Relaxed crystal structures

LiVI3 (R3c), relaxed in r2SCAN:
{"group": "R3c", "cell": {"a": 7.256, "c": 19.826}, "sites": [["Li", "6a", 0, 0, 0.31], ["V", "6a", 0, 0, -0.0082], ["I", "18b", 0.0206, 0.3417, 0.071]]}

NaVI3 (R-3), relaxed in r2SCAN:
{"group": "R-3", "cell": {"a": 7.425, "c": 21.293}, "sites": [["Na", "6c", 0, 0, 0.3477], ["V", "6c", 0, 0, 0.1648], ["I", "18f", 0.3288, 0.0248, 0.2423]]}

LiNbCl3 (R3c), relaxed in r2SCAN:
{"group": "R3c", "cell": {"a": 6.4, "c": 17.647}, "sites": [["Li", "6a", 0, 0, 0.305], ["Nb", "6a", 0, 0, -0.0073], ["Cl", "18b", 0.0132, 0.3495, 0.0698]]}

NaVF3 (R3c), relaxed in r2SCAN:
{"group": "R3c", "cell": {"a": 5.549, "c": 14.067}, "sites": [["Na", "6a", 0, 0, 0.275], ["V", "6a", 0, 0, -0.008], ["F", "18b", 0.0647, 0.3475, 0.0683]]}
